Relaxed surfaces of BaGe3 (I4/mmm)

Miller indices refer to the conventional cell with roughly a = 7.9 Å, c = 12.9 Å. A slab's termination, or an adsorbate's site, needn't be the most stable one. Unless it was free, the lattice is the bulk crystal's, which may come from another functional.

A (102) slab (20 Ba and 60 Ge atoms), relaxed in r2SCAN+rVV10 with the first 32 atoms held:
80
Lattice="7.7652 0 0 0 20.1437 0 0 0 28.1634" pbc="T T F"
Ge 0 12.117 12.058
Ba 0 15.591 12.108
Ge 1.405 3.804 12.238
Ge 6.36 3.804 12.238
Ge 1.237 1.092 12.845
Ge 6.528 1.092 12.845
Ba 3.883 6.128 12.845
Ge 2.478 9.279 12.769
Ge 5.287 9.279 12.769
Ba 3.883 16.199 12.845
Ge 2.478 13.048 12.921
Ge 5.287 13.048 12.921
Ge 1.405 18.523 13.453
Ge 6.36 18.523 13.453
Ba 0 6.736 13.582
Ge 0 10.21 13.633
Ge 3.883 19.196 14.53
Ba 3.883 2.525 14.581
Ge 2.478 10.882 14.711
Ge 5.287 10.882 14.711
Ge 1.405 16.357 15.242
Ge 6.36 16.357 15.242
Ba 0 3.134 15.318
Ge 2.646 8.17 15.318
Ge 5.119 8.17 15.318
Ba 0 13.206 15.318
Ge 1.405 20.127 15.394
Ge 6.36 20.127 15.394
Ge 2.478 5.458 15.925
Ge 5.287 5.458 15.925
Ba 3.883 13.815 16.055
Ge 3.883 17.288 16.106
Ge 5.633 18.076 7.832
Ba 3.929 1.985 8.012
Ge 0.013 6.262 8.323
Ge 6.829 15.882 8.328
Ge 1.667 4.314 8.399
Ge 6.184 4.262 8.479
Ba 7.715 12.816 8.797
Ge 3.295 17.862 8.809
Ge 1.567 16.074 9.247
Ge 3.902 5.022 9.602
Ba 3.903 8.562 9.842
Ge 6.43 2.218 10.249
Ge 1.372 2.302 10.2
Ge 5.335 17.098 10.18
Ba 0.183 19.24 10.204
Ge 2.72 14.122 10.273
Ge 5.194 14.371 10.298
Ge 1.53 5.98 10.456
Ge 6.281 5.954 10.484
Ba 0.009 9.084 10.508
Ge 2.505 11.527 10.83
Ge 5.241 11.41 10.947
Ge 3.877 3.145 11.214
Ba 3.925 19.964 11.325
Ba 7.722 9.441 16.838
Ge 0.005 6.116 16.95
Ge 6.407 17.996 17.216
Ge 1.378 17.879 17.334
Ba 3.873 0.177 17.655
Ge 2.353 3.281 17.708
Ge 5.367 3.308 17.68
Ge 5.218 7.044 17.914
Ge 6.454 15.035 17.866
Ge 1.162 15.283 17.891
Ge 2.511 6.959 17.963
Ba 3.7 10.165 17.959
Ge 6.313 12.307 17.983
Ba 7.745 0.7 18.321
Ge 7.746 4.24 18.562
Ge 2.315 13.331 18.916
Ge 0.587 11.544 19.354
Ba 3.933 16.589 19.366
Ge 5.464 4.999 19.685
Ge 3.87 2.999 19.84
Ge 2.216 4.947 19.764
Ge 4.819 13.524 19.835
Ba 7.719 7.277 20.151
Ge 6.015 11.329 20.332
